Relaxed structures from a DFT study of interstitial O in amorphous In-Zn oxide (In:Zn = 1:2)

They can include metastable forms and reference structures, such as a clean host or a free molecule. Learned potentials proposed many of the starting structures, and made any amorphous part.

A periodic cell (In24O85Zn48), relaxed in r2SCAN:
157
Lattice="12.459 0 0 0 12.459 0 0 0 12.459" pbc="T T T"
O 5.792 1.441 0.004
Zn 3.523 6.742 0.032
Zn 1.718 4.045 0.133
In 12.326 6.806 0.122
In 5.371 3.602 0.206
O 8.117 12.132 0.191
Zn 1.63 10.863 0.337
Zn 12.026 1.95 0.386
Zn 8.348 2.18 0.391
O 10.216 3.067 0.616
Zn 2.938 1.626 0.733
Zn 4.818 9.484 0.679
O 8.268 6.898 0.808
Zn 8.236 8.994 0.843
O 7.366 3.85 0.959
In 9.25 4.987 0.99
Zn 11.563 9.465 0.998
In 10.016 12.213 1.107
O 5.246 11.313 1.212
O 12.418 11.147 1.299
O 1.338 2.555 1.388
O 11.246 5.583 1.363
O 2.923 9.841 1.417
Zn 6.703 0.191 1.487
In 6.177 6.782 1.492
O 9.696 10.087 1.49
O 6.443 8.834 1.719
O 0.294 8.069 1.845
O 11.477 1.022 2.025
O 3.917 7.01 1.956
O 8.73 1.335 2.183
Zn 2.251 8.223 2.287
O 4.959 3.744 2.4
O 3.549 1.064 2.537
In 3.694 11.442 2.665
In 10.359 2.698 2.756
Zn 3.7 5.22 2.814
Zn 6.935 4.089 2.907
O 1.739 5.019 3.023
Zn 12.189 5.274 2.974
O 9.07 4.492 3.11
In 0.083 12.004 3.17
O 6.862 6.061 3.31
O 6.435 0.541 3.447
In 1.483 2.868 3.401
Zn 9.314 10.053 3.373
Zn 11.656 8.19 3.612
Zn 6.307 9.235 3.58
O 11.955 3.516 3.834
Zn 8.737 6.479 3.787
O 10.089 11.833 3.785
In 4.898 2.104 3.88
O 2.035 11.404 4.001
O 9.626 8.181 4.054
O 4.75 10.399 4.127
In 8.468 0.659 4.22
O 12.058 10.033 4.164
O 2.184 8.191 4.272
O 0.654 1.133 4.488
O 12.146 6.539 4.492
O 7.692 10.275 4.478
Zn 1.839 6.244 4.594
O 3.91 5.583 4.731
O 2.998 2.72 4.833
O 9.701 2.251 4.89
O 6.64 3.408 4.885
Zn 5.732 6.102 4.905
Zn 3.902 8.751 4.893
O 5.712 8.046 5.008
Zn 1.351 9.853 4.999
Zn 8.611 3.851 5.066
Zn 2.488 0.553 5.185
In 6.077 11.688 5.244
Zn 11.001 11.134 5.37
O 4.628 0.741 5.564
O 8.974 5.689 5.615
Zn 8.641 9.038 5.741
In 11.689 2.071 5.751
Zn 3.397 4.266 6.029
O 7.75 0.263 6.155
In 11.017 5.973 6.152
O 1.818 5.604 6.497
O 11.446 0.043 6.655
O 11.45 3.991 6.655
O 10.06 10.029 6.661
Zn 6.137 3.911 6.814
O 6.112 5.909 6.875
O 3.568 8.566 6.903
O 1.093 9.654 6.93
O 5.936 10.364 6.904
O 2.508 12.303 7.04
In 5.657 8.161 7.132
O 7.832 8.183 7.247
Zn 0.916 4.126 7.326
In 1.719 7.569 7.328
O 0.725 2.181 7.369
O 11.964 7.405 7.403
O 4.391 3.367 7.465
Zn 0.695 0.167 7.599
In 4.204 1.177 7.587
Zn 7.76 1.6 7.582
In 8.076 6.121 7.596
Zn 11.69 9.361 7.567
Zn 2.945 10.435 7.555
O 4.923 11.053 7.756
O 7.918 3.65 7.897
In 9.755 11.661 7.982
Zn 10.081 3.606 8.058
O 9.971 5.578 8.166
O 9.423 1.145 8.45
O 6.15 1.126 8.624
Zn 6.42 11.685 8.869
Zn 11.204 6.727 9.128
Zn 7.963 8.983 9.094
O 11.256 10.597 9.147
O 1.693 4.157 9.16
O 5.847 8.494 9.192
O 8.151 10.927 9.216
O 1.562 7.647 9.368
O 3.388 1.582 9.462
O 9.764 8.074 9.498
O 0.745 0.355 9.589
In 0.563 2.433 9.569
O 10.95 2.992 9.631
O 2.972 10.572 9.582
In 3.79 3.661 9.699
O 7.382 6.183 9.753
O 3.749 5.743 9.91
In 7.808 4.126 10.11
Zn 4.665 9.743 10.14
Zn 1.699 5.881 10.167
Zn 1.673 9.298 10.152
Zn 2.598 12.43 10.167
Zn 9.891 1.443 10.324
In 5.439 6.781 10.375
Zn 6.3 1.606 10.53
O 5.809 3.571 10.478
Zn 10.977 9.267 10.496
O 12.077 5.953 10.629
O 5.723 11.304 10.719
Zn 12.055 11.715 10.665
O 8.191 2.21 10.899
Zn 11.155 4.25 11.136
In 8.907 7.157 11.191
O 9.351 5.082 11.284
Zn 7.635 10.949 11.251
O 7.836 9.007 11.377
O 0.47 10.074 11.367
O 0.314 3.144 11.533
O 4.382 8.355 11.613
O 10.908 0.437 11.666
O 3.408 3.223 12.006
O 10.805 8.222 12.084
Zn 4.711 12.279 12.059
O 2.745 12.394 12.146
O 5.359 5.798 12.335
O 1.798 5.971 12.259

A periodic cell (In24O85Zn48), relaxed in HSE06:
157
Lattice="12.459 0 0 0 12.459 0 0 0 12.459" pbc="T T T"
O 5.793 1.446 0.001
Zn 3.531 6.717 0.02
Zn 1.708 4.028 0.118
In 12.319 6.802 0.133
In 5.371 3.601 0.205
O 8.111 12.122 0.192
Zn 1.649 10.864 0.332
Zn 12.01 1.944 0.389
Zn 8.332 2.198 0.396
O 10.203 3.063 0.631
Zn 2.937 1.621 0.737
Zn 4.82 9.458 0.695
O 8.279 6.886 0.809
Zn 8.254 8.98 0.85
O 7.356 3.863 0.96
In 9.252 4.979 0.993
Zn 11.577 9.478 1.004
In 9.993 12.222 1.101
O 5.248 11.296 1.218
O 12.456 11.147 1.31
O 1.332 2.54 1.391
O 11.247 5.569 1.354
O 2.932 9.835 1.422
Zn 6.696 0.182 1.49
In 6.189 6.773 1.483
O 9.703 10.105 1.494
O 6.452 8.812 1.726
O 0.287 8.063 1.847
O 3.919 6.994 1.94
O 11.453 1.002 2.024
O 8.721 1.332 2.184
Zn 2.249 8.218 2.287
O 4.955 3.727 2.397
O 3.566 1.038 2.529
In 3.696 11.429 2.664
In 10.349 2.684 2.755
Zn 3.697 5.213 2.816
Zn 6.924 4.093 2.907
O 1.733 5.007 3.036
Zn 12.181 5.269 2.978
O 9.074 4.49 3.101
In 0.085 12.006 3.165
O 6.859 6.065 3.299
O 6.435 0.55 3.448
In 1.462 2.866 3.396
Zn 9.315 10.069 3.379
Zn 11.649 8.198 3.622
Zn 6.303 9.236 3.585
O 11.944 3.501 3.817
Zn 8.734 6.481 3.789
O 10.066 11.847 3.804
In 4.888 2.091 3.865
O 2.035 11.412 3.991
O 9.618 8.193 4.052
O 4.749 10.402 4.123
In 8.46 0.675 4.221
O 12.045 10.057 4.169
O 2.188 8.193 4.272
O 0.638 1.132 4.482
O 12.131 6.538 4.492
O 7.684 10.277 4.478
Zn 1.839 6.242 4.595
O 3.915 5.576 4.726
O 2.989 2.71 4.804
O 9.704 2.254 4.887
O 6.643 3.419 4.883
Zn 5.732 6.105 4.904
Zn 3.905 8.754 4.906
Zn 8.613 3.861 5.048
O 5.711 8.044 5.016
Zn 1.342 9.856 4.984
Zn 2.489 0.556 5.176
In 6.074 11.697 5.231
Zn 10.987 11.17 5.379
O 4.632 0.749 5.561
O 8.985 5.697 5.615
In 11.687 2.076 5.748
Zn 8.639 9.06 5.749
Zn 3.4 4.253 6.01
O 7.722 0.284 6.128
In 11.017 5.979 6.15
O 1.824 5.615 6.502
O 11.445 4.002 6.643
O 11.451 0.061 6.669
O 10.07 10.041 6.669
Zn 6.149 3.918 6.817
O 6.129 5.913 6.875
O 3.573 8.563 6.908
O 1.107 9.646 6.921
O 5.891 10.365 6.873
O 2.521 12.322 7.04
In 5.663 8.167 7.128
O 7.831 8.185 7.25
Zn 0.907 4.147 7.336
In 1.729 7.575 7.329
O 0.705 2.204 7.37
O 11.973 7.399 7.395
O 4.396 3.368 7.454
Zn 0.71 0.2 7.598
In 4.224 1.189 7.577
Zn 7.779 1.577 7.592
In 8.077 6.134 7.591
Zn 11.706 9.358 7.552
Zn 2.955 10.447 7.559
O 4.949 11.04 7.751
O 7.931 3.643 7.914
In 9.782 11.63 8.021
Zn 10.075 3.638 8.05
O 9.965 5.601 8.149
O 9.415 1.089 8.478
O 6.157 1.121 8.62
Zn 6.422 11.684 8.878
Zn 11.204 6.732 9.12
Zn 7.959 8.966 9.108
O 1.689 4.148 9.172
O 5.837 8.472 9.183
O 11.275 10.582 9.158
O 8.149 10.907 9.213
O 1.566 7.647 9.358
O 3.437 1.581 9.455
O 9.767 8.066 9.523
O 0.751 0.386 9.594
In 0.53 2.45 9.564
O 10.932 3.001 9.62
O 2.975 10.573 9.58
In 3.786 3.656 9.702
O 7.38 6.182 9.753
O 3.755 5.726 9.934
In 7.796 4.135 10.112
Zn 1.674 9.303 10.142
Zn 4.667 9.731 10.14
Zn 1.697 5.886 10.173
Zn 2.606 12.446 10.158
Zn 9.877 1.455 10.334
In 5.439 6.771 10.372
Zn 6.295 1.625 10.524
O 5.803 3.582 10.479
Zn 10.983 9.257 10.512
O 12.069 5.966 10.635
O 5.723 11.293 10.717
Zn 12.072 11.725 10.662
O 8.183 2.233 10.901
Zn 11.149 4.263 11.126
In 8.912 7.149 11.202
O 9.337 5.082 11.289
Zn 7.628 10.934 11.251
O 7.851 8.994 11.387
O 0.476 10.079 11.364
O 0.294 3.138 11.528
O 4.393 8.342 11.609
O 10.899 0.427 11.667
O 3.414 3.226 12.015
O 10.813 8.22 12.101
Zn 4.728 12.269 12.07
O 2.763 12.394 12.135
O 5.379 5.796 12.333
O 1.785 5.97 12.262

A periodic cell (In24O85Zn48, charge -1, net moment 1 μB), relaxed in r2SCAN:
157
Lattice="12.459 0 0 0 12.459 0 0 0 12.459" pbc="T T T"
Zn 3.506 6.69 0.03
Zn 1.671 4.022 0.144
In 12.308 6.8 0.129
O 8.061 12.228 0.11
In 5.347 3.574 0.193
Zn 1.674 10.809 0.32
Zn 11.965 1.958 0.378
Zn 8.25 2.092 0.352
O 10.117 2.935 0.633
Zn 2.915 1.587 0.704
O 8.22 6.806 0.709
Zn 4.851 9.438 0.76
O 7.342 3.798 0.931
Zn 8.331 8.885 0.868
In 9.245 4.903 0.955
In 9.954 12.238 1.041
Zn 11.538 9.456 1.075
O 5.268 11.295 1.216
O 11.284 5.422 1.255
O 0.028 11.104 1.288
O 1.294 2.483 1.354
O 2.96 9.828 1.444
O 9.679 10.181 1.423
Zn 6.704 0.176 1.544
In 6.173 6.751 1.498
O 0.306 8.039 1.819
O 6.496 8.799 1.75
O 3.915 6.997 1.948
O 11.424 0.956 2.017
O 8.628 1.224 2.226
Zn 2.232 8.204 2.266
O 4.954 3.721 2.387
O 3.527 1.05 2.53
In 3.716 11.431 2.691
In 10.268 2.598 2.773
Zn 3.701 5.196 2.812
Zn 6.92 4.083 2.897
Zn 12.162 5.175 2.922
O 1.742 4.942 2.968
O 9.617 7.995 3.019
O 9.033 4.411 3.081
In 0.057 11.956 3.159
O 6.839 6.05 3.329
In 1.482 2.806 3.372
Zn 9.347 9.978 3.354
O 6.363 0.443 3.519
Zn 11.581 8.104 3.634
Zn 6.36 9.237 3.604
O 11.923 3.414 3.787
Zn 8.748 6.447 3.827
O 10.072 11.757 3.84
In 4.89 2.087 3.894
O 2.035 11.357 4.003
O 12.025 9.988 4.144
O 4.761 10.358 4.146
O 2.168 8.16 4.249
In 8.406 0.508 4.273
O 12.183 6.426 4.418
O 0.662 1.086 4.479
Zn 1.78 6.202 4.544
O 7.749 10.231 4.533
O 3.911 5.64 4.703
O 2.994 2.753 4.816
Zn 3.903 8.642 4.833
O 9.65 2.145 4.897
O 6.562 3.34 4.877
Zn 5.739 6.145 4.954
Zn 1.319 9.805 4.989
Zn 8.543 3.723 5.064
O 5.751 8.094 5.076
Zn 2.472 0.499 5.177
O 9.988 7.908 5.21
Zn 11.024 11.108 5.411
In 5.956 11.621 5.406
O 4.55 0.749 5.584
O 8.81 5.529 5.603
In 11.684 2.086 5.726
Zn 8.641 9.128 5.905
Zn 3.371 4.318 5.999
In 10.886 6.079 6.066
O 7.657 0.181 6.216
O 1.821 5.61 6.47
O 11.401 4.05 6.586
O 11.466 0.068 6.658
Zn 6.123 3.937 6.798
O 10.062 10.131 6.775
O 6.053 5.922 6.904
O 3.531 8.56 6.852
O 1.068 9.667 6.923
O 2.55 12.275 7.065
In 5.62 8.393 7.18
O 5.366 10.62 7.204
O 0.743 2.209 7.319
Zn 0.827 4.188 7.302
In 1.69 7.575 7.29
O 11.97 7.386 7.402
O 7.743 8.273 7.367
O 4.358 3.439 7.466
Zn 3.139 10.444 7.453
Zn 0.712 0.163 7.576
In 4.093 1.315 7.567
Zn 7.666 1.544 7.632
In 8.004 6.179 7.558
Zn 11.676 9.349 7.575
O 7.859 3.588 7.896
Zn 10.04 3.637 7.991
O 9.891 5.612 8.123
In 9.777 11.708 8.075
O 9.386 1.191 8.433
O 6.002 1.007 8.597
Zn 6.272 11.512 8.67
O 1.647 4.225 9.129
Zn 11.171 6.722 9.075
Zn 7.972 9.015 9.208
O 11.25 10.59 9.208
O 8.089 10.971 9.198
O 1.622 7.685 9.333
O 5.794 8.514 9.258
O 3.196 1.682 9.421
In 0.623 2.432 9.532
O 10.983 3.013 9.536
O 9.775 8.078 9.518
O 3.072 10.603 9.469
O 0.739 0.342 9.564
In 3.746 3.713 9.713
O 7.363 6.168 9.757
O 3.721 5.77 9.978
Zn 1.688 9.382 10.01
In 7.77 4.102 10.074
Zn 2.606 12.427 10.124
Zn 1.666 5.933 10.156
Zn 9.904 1.514 10.301
Zn 4.635 9.719 10.269
O 5.767 3.524 10.446
In 5.437 6.777 10.393
Zn 6.268 1.543 10.489
Zn 10.991 9.256 10.547
O 12.063 6.016 10.596
O 5.696 11.333 10.63
Zn 12.074 11.718 10.686
O 8.15 2.186 10.837
Zn 11.189 4.288 11.022
O 9.362 5.022 11.239
In 8.901 7.108 11.16
Zn 7.603 10.986 11.209
O 0.542 10.083 11.314
O 7.873 9.032 11.384
O 0.278 3.143 11.502
O 10.899 0.455 11.629
O 4.401 8.334 11.68
O 3.374 3.214 12.01
O 10.784 8.223 12.13
Zn 4.734 12.246 12.059
O 2.771 12.36 12.097
O 1.771 5.947 12.249
O 5.346 5.766 12.339
O 5.772 1.428 12.451

A periodic cell (In24O85Zn48, charge -1, net moment 1 μB), relaxed in HSE06:
157
Lattice="12.459 0 0 0 12.459 0 0 0 12.459" pbc="T T T"
Zn 3.509 6.666 0.01
Zn 1.664 4.002 0.124
In 12.298 6.795 0.138
O 8.062 12.212 0.117
In 5.346 3.57 0.181
Zn 1.689 10.814 0.323
Zn 11.956 1.94 0.378
Zn 8.236 2.1 0.353
O 10.113 2.936 0.636
Zn 2.922 1.581 0.711
O 8.229 6.796 0.722
Zn 4.844 9.411 0.768
O 7.329 3.805 0.924
In 9.238 4.891 0.946
Zn 8.329 8.881 0.876
Zn 11.548 9.463 1.084
In 9.937 12.234 1.052
O 5.269 11.273 1.215
O 11.269 5.425 1.252
O 0.052 11.104 1.3
O 1.292 2.466 1.356
O 9.68 10.179 1.442
Zn 6.696 0.161 1.54
In 6.173 6.74 1.481
O 2.965 9.822 1.453
O 0.301 8.032 1.821
O 6.491 8.774 1.761
O 3.91 6.977 1.925
O 11.405 0.938 2.02
O 8.625 1.234 2.219
Zn 2.232 8.195 2.265
O 4.939 3.695 2.373
O 3.553 1.019 2.52
In 3.726 11.415 2.691
In 10.264 2.591 2.763
Zn 3.695 5.183 2.806
Zn 6.896 4.069 2.884
Zn 12.154 5.18 2.922
O 1.732 4.932 2.974
O 9.024 4.404 3.06
O 9.612 7.996 3.12
In 0.076 11.964 3.152
O 6.809 6.033 3.308
In 1.458 2.812 3.363
Zn 9.333 9.989 3.371
O 6.369 0.445 3.511
Zn 6.355 9.221 3.618
Zn 11.588 8.121 3.657
O 11.909 3.409 3.769
Zn 8.723 6.407 3.77
In 4.886 2.071 3.877
O 10.026 11.773 3.852
O 2.045 11.374 3.998
O 12.019 10.037 4.143
O 2.167 8.164 4.248
O 4.766 10.362 4.152
In 8.396 0.548 4.268
O 12.183 6.426 4.419
O 0.645 1.094 4.468
Zn 1.781 6.199 4.547
O 7.732 10.21 4.553
O 3.905 5.619 4.693
O 2.984 2.73 4.785
Zn 3.895 8.656 4.849
O 9.654 2.165 4.887
O 6.572 3.328 4.858
Zn 8.547 3.753 5.038
Zn 5.725 6.142 4.954
Zn 1.311 9.816 4.972
O 5.733 8.083 5.091
Zn 2.479 0.522 5.162
O 10.082 7.981 5.275
Zn 10.998 11.161 5.412
In 5.965 11.629 5.395
O 4.567 0.756 5.577
O 8.835 5.567 5.576
In 11.679 2.098 5.719
Zn 8.654 9.144 5.927
Zn 3.373 4.295 5.981
In 10.893 6.099 6.063
O 7.644 0.205 6.185
O 1.835 5.619 6.478
O 11.397 4.066 6.575
O 11.473 0.1 6.662
Zn 6.14 3.914 6.792
O 10.078 10.158 6.789
O 6.08 5.882 6.885
O 3.535 8.574 6.861
O 1.079 9.652 6.909
O 2.558 12.299 7.055
In 5.623 8.445 7.171
O 5.388 10.636 7.196
O 0.719 2.238 7.322
Zn 0.821 4.211 7.306
In 1.706 7.577 7.299
O 4.364 3.421 7.447
O 11.992 7.374 7.416
O 7.733 8.27 7.365
In 7.999 6.19 7.536
Zn 11.688 9.338 7.547
Zn 3.108 10.456 7.46
Zn 0.724 0.207 7.571
In 4.132 1.304 7.559
Zn 7.704 1.522 7.636
O 7.884 3.573 7.903
Zn 10.036 3.678 7.983
O 9.876 5.643 8.097
In 9.809 11.677 8.126
O 9.39 1.13 8.474
O 6.03 1.001 8.587
Zn 6.296 11.513 8.673
O 1.643 4.205 9.142
Zn 11.157 6.722 9.075
O 5.78 8.492 9.242
Zn 7.963 8.99 9.219
O 11.277 10.573 9.222
O 8.101 10.941 9.208
O 1.648 7.678 9.332
O 3.281 1.659 9.417
In 0.564 2.455 9.524
O 10.951 3.032 9.536
O 9.767 8.068 9.547
O 3.064 10.601 9.469
O 0.743 0.383 9.567
In 3.741 3.695 9.708
O 7.354 6.168 9.753
O 3.725 5.741 9.992
Zn 1.689 9.374 10.02
In 7.757 4.11 10.066
Zn 2.608 12.442 10.12
Zn 1.661 5.927 10.162
Zn 9.889 1.522 10.323
Zn 4.634 9.709 10.257
O 5.762 3.532 10.439
In 5.427 6.765 10.377
Zn 6.263 1.56 10.477
O 12.052 6.022 10.603
Zn 10.991 9.244 10.558
O 5.695 11.317 10.624
Zn 12.094 11.727 10.684
O 8.141 2.21 10.84
Zn 11.176 4.299 11.033
O 9.34 5.027 11.238
In 8.888 7.102 11.174
Zn 7.595 10.969 11.211
O 0.554 10.091 11.319
O 7.868 9.012 11.399
O 0.256 3.134 11.499
O 10.893 0.441 11.638
O 4.402 8.323 11.667
O 3.378 3.211 12.013
O 10.793 8.223 12.144
Zn 4.749 12.233 12.063
O 2.786 12.359 12.091
O 5.36 5.763 12.328
O 1.755 5.941 12.251
O 5.773 1.428 12.441

A periodic cell (In24O85Zn48, charge -2), relaxed in r2SCAN:
157
Lattice="12.459 0 0 0 12.459 0 0 0 12.459" pbc="T T T"
Zn 1.681 4.03 0.134
Zn 3.495 6.716 0.067
In 12.303 6.806 0.124
O 8.042 12.301 0.07
In 5.335 3.583 0.191
Zn 8.22 2.076 0.324
Zn 1.722 10.799 0.325
Zn 11.98 1.979 0.376
O 10.104 2.893 0.613
O 8.165 6.691 0.646
Zn 2.924 1.585 0.704
Zn 4.906 9.435 0.778
O 7.33 3.768 0.912
In 9.245 4.868 0.953
Zn 8.533 8.722 0.993
In 9.953 12.308 0.984
Zn 11.569 9.476 1.118
O 11.293 5.386 1.227
O 5.29 11.305 1.235
O 0.116 11.111 1.315
O 1.31 2.5 1.352
O 3.005 9.82 1.45
O 9.754 10.299 1.35
In 6.174 6.75 1.506
Zn 6.719 0.183 1.562
O 0.331 8.041 1.763
O 6.528 8.786 1.754
O 11.442 0.965 2.006
O 3.921 7.002 1.972
O 8.625 1.194 2.24
Zn 2.214 8.215 2.26
O 4.959 3.741 2.389
O 3.529 1.045 2.534
In 3.719 11.425 2.702
In 10.264 2.578 2.772
Zn 3.698 5.207 2.837
O 9.469 8.13 2.754
Zn 6.941 4.101 2.888
Zn 12.135 5.191 2.921
O 1.733 4.957 2.981
O 9.024 4.333 3.059
In 0.042 11.954 3.171
O 6.88 6.066 3.338
Zn 9.337 10.052 3.285
In 1.479 2.818 3.374
O 6.36 0.45 3.534
Zn 6.391 9.247 3.598
Zn 11.297 8.116 3.732
O 11.921 3.415 3.783
In 4.895 2.098 3.896
Zn 8.718 6.694 3.924
O 10.099 11.782 3.871
O 2.027 11.336 4.015
O 4.77 10.349 4.15
O 2.185 8.154 4.242
O 11.997 9.956 4.152
In 8.406 0.5 4.291
O 12.135 6.459 4.394
O 0.67 1.088 4.48
Zn 1.724 6.227 4.533
O 7.759 10.272 4.538
O 3.934 5.664 4.715
O 3.002 2.775 4.806
Zn 3.928 8.609 4.816
O 9.653 2.134 4.911
O 6.544 3.334 4.875
Zn 8.547 3.724 5.019
Zn 5.77 6.144 4.956
Zn 1.295 9.763 4.97
O 5.785 8.1 5.08
Zn 2.47 0.476 5.172
O 9.905 7.792 5.252
Zn 11.036 11.101 5.43
In 5.955 11.615 5.413
O 4.534 0.74 5.576
O 8.756 5.495 5.612
In 11.683 2.086 5.726
Zn 8.667 9.118 5.893
Zn 3.38 4.336 5.99
In 10.856 6.087 6.082
O 7.642 0.187 6.23
O 1.816 5.612 6.448
O 11.397 4.056 6.583
O 11.474 0.066 6.668
Zn 6.138 3.943 6.788
O 3.539 8.559 6.841
O 10.074 10.124 6.79
O 6.044 5.93 6.917
O 1.063 9.652 6.918
O 2.551 12.268 7.068
In 5.621 8.398 7.189
O 5.364 10.625 7.221
O 0.75 2.213 7.308
Zn 0.818 4.198 7.295
In 1.705 7.568 7.296
O 12 7.36 7.434
O 7.734 8.297 7.378
Zn 3.134 10.435 7.45
O 4.365 3.435 7.454
In 8.005 6.204 7.541
Zn 0.717 0.164 7.574
In 4.095 1.312 7.559
Zn 7.662 1.538 7.646
Zn 11.672 9.314 7.585
O 7.852 3.565 7.901
Zn 10.025 3.634 7.977
O 9.874 5.603 8.139
In 9.78 11.689 8.098
O 9.393 1.176 8.426
O 5.99 0.993 8.609
Zn 6.28 11.499 8.7
O 1.647 4.23 9.116
Zn 11.159 6.713 9.084
Zn 7.956 9.011 9.235
O 11.247 10.565 9.234
O 8.096 10.963 9.227
O 1.69 7.688 9.337
O 5.793 8.513 9.275
O 3.179 1.686 9.405
In 0.636 2.429 9.521
O 11 3.015 9.511
O 9.759 8.065 9.512
O 3.067 10.6 9.467
O 0.744 0.337 9.56
In 3.754 3.711 9.694
O 7.349 6.166 9.752
O 3.733 5.764 9.928
Zn 1.67 9.381 10.018
In 7.769 4.104 10.059
Zn 2.613 12.426 10.121
Zn 1.684 5.934 10.155
Zn 9.912 1.528 10.286
Zn 4.617 9.71 10.28
O 5.766 3.527 10.441
In 5.427 6.772 10.407
Zn 6.267 1.546 10.494
O 12.081 6.023 10.592
Zn 10.916 9.262 10.582
O 5.706 11.299 10.654
Zn 12.092 11.703 10.693
O 8.15 2.188 10.804
Zn 11.201 4.291 11.001
In 8.878 7.082 11.147
O 9.377 4.999 11.216
O 0.562 10.09 11.336
Zn 7.609 10.934 11.277
O 0.288 3.149 11.489
O 7.928 9.018 11.454
O 10.928 0.476 11.597
O 4.406 8.334 11.696
O 3.371 3.208 11.994
O 10.754 8.215 12.149
Zn 4.754 12.237 12.068
O 2.794 12.363 12.089
O 1.783 5.947 12.237
O 5.313 5.767 12.35
O 5.753 1.438 12.447

A periodic cell (In24O85Zn48, charge -2), relaxed in HSE06:
157
Lattice="12.459 0 0 0 12.459 0 0 0 12.459" pbc="T T T"
Zn 1.68 4.007 0.107
Zn 3.502 6.692 0.056
In 12.301 6.797 0.12
O 8.048 12.291 0.072
In 5.338 3.582 0.183
Zn 8.21 2.086 0.326
Zn 1.739 10.807 0.329
Zn 11.975 1.966 0.378
O 10.102 2.897 0.616
Zn 2.933 1.581 0.717
O 8.177 6.684 0.656
Zn 4.907 9.416 0.786
O 7.321 3.779 0.906
In 9.242 4.861 0.952
Zn 8.564 8.708 1.002
In 9.944 12.309 0.984
Zn 11.599 9.482 1.116
O 11.281 5.396 1.224
O 5.299 11.29 1.24
O 0.143 11.116 1.332
O 1.312 2.491 1.357
O 9.775 10.306 1.357
In 6.184 6.742 1.496
O 3.021 9.825 1.459
Zn 6.72 0.174 1.562
O 0.368 8.04 1.712
O 6.523 8.765 1.765
O 11.426 0.954 2.007
O 3.925 6.983 1.957
O 8.624 1.199 2.23
Zn 2.231 8.21 2.254
O 4.951 3.724 2.379
O 3.56 1.02 2.529
In 3.732 11.415 2.706
In 10.26 2.571 2.762
Zn 3.692 5.197 2.838
O 9.462 8.146 2.783
Zn 6.928 4.101 2.879
Zn 12.124 5.201 2.923
O 9.018 4.317 3.041
O 1.721 4.955 2.998
In 0.052 11.965 3.167
O 6.87 6.065 3.331
Zn 9.317 10.079 3.283
In 1.451 2.83 3.37
O 6.37 0.455 3.532
Zn 6.383 9.24 3.608
O 11.906 3.416 3.768
Zn 11.265 8.141 3.789
In 4.895 2.088 3.884
Zn 8.704 6.703 3.934
O 10.067 11.8 3.88
O 2.032 11.357 4.009
O 2.187 8.161 4.24
O 11.982 9.99 4.16
O 4.774 10.357 4.16
In 8.4 0.533 4.286
O 12.117 6.472 4.396
O 0.648 1.098 4.47
Zn 1.715 6.234 4.537
O 7.748 10.257 4.549
O 3.932 5.644 4.711
O 2.987 2.749 4.778
Zn 3.921 8.626 4.835
O 9.659 2.145 4.903
O 6.545 3.323 4.859
Zn 8.544 3.736 4.99
Zn 5.758 6.146 4.959
Zn 1.289 9.776 4.95
O 5.771 8.096 5.096
Zn 2.476 0.507 5.157
O 9.894 7.796 5.281
Zn 11.01 11.151 5.433
In 5.964 11.627 5.406
O 4.554 0.75 5.573
O 8.767 5.498 5.606
In 11.675 2.093 5.723
Zn 8.667 9.135 5.916
Zn 3.379 4.314 5.974
In 10.852 6.095 6.085
O 7.636 0.203 6.203
O 1.821 5.624 6.452
O 11.392 4.069 6.577
O 11.48 0.091 6.675
Zn 6.152 3.926 6.785
O 10.089 10.137 6.796
O 6.065 5.897 6.906
O 3.541 8.571 6.852
O 1.073 9.639 6.904
O 2.559 12.291 7.054
In 5.621 8.444 7.185
O 5.382 10.64 7.214
O 0.726 2.238 7.308
Zn 0.812 4.217 7.297
In 1.714 7.573 7.302
O 4.369 3.419 7.437
O 12.009 7.353 7.435
O 7.72 8.294 7.383
In 7.998 6.213 7.526
Zn 3.11 10.449 7.458
Zn 0.73 0.202 7.568
In 4.131 1.301 7.553
Zn 11.685 9.307 7.564
Zn 7.697 1.513 7.654
O 7.873 3.548 7.914
Zn 10.017 3.671 7.972
O 9.86 5.631 8.12
In 9.801 11.651 8.14
O 9.396 1.111 8.464
O 6.015 0.986 8.603
Zn 6.297 11.499 8.707
O 1.645 4.209 9.124
Zn 11.151 6.718 9.083
O 11.264 10.547 9.249
O 8.102 10.932 9.234
O 1.693 7.684 9.333
O 5.777 8.493 9.265
Zn 7.94 8.985 9.251
O 3.253 1.667 9.398
In 0.582 2.448 9.511
O 10.97 3.028 9.509
O 9.748 8.051 9.537
O 3.059 10.599 9.468
O 0.751 0.373 9.561
In 3.752 3.693 9.687
O 7.339 6.164 9.754
O 3.739 5.737 9.93
Zn 1.67 9.374 10.028
In 7.756 4.11 10.056
Zn 2.616 12.441 10.122
Zn 1.684 5.929 10.154
Zn 9.898 1.532 10.303
Zn 4.614 9.702 10.274
O 5.761 3.535 10.437
In 5.416 6.76 10.396
Zn 6.265 1.562 10.485
O 12.071 6.022 10.594
Zn 10.897 9.254 10.596
O 5.705 11.285 10.653
Zn 12.111 11.712 10.686
O 8.143 2.209 10.807
Zn 11.187 4.296 11.011
O 9.356 5 11.217
In 8.864 7.069 11.157
O 0.574 10.104 11.342
Zn 7.602 10.919 11.282
O 0.271 3.137 11.484
O 7.935 9.002 11.467
O 10.925 0.465 11.603
O 4.406 8.323 11.688
O 3.382 3.202 11.998
Zn 4.772 12.23 12.079
O 2.812 12.366 12.087
O 1.778 5.934 12.228
O 10.758 8.21 12.163
O 5.331 5.766 12.343
O 5.76 1.442 12.44
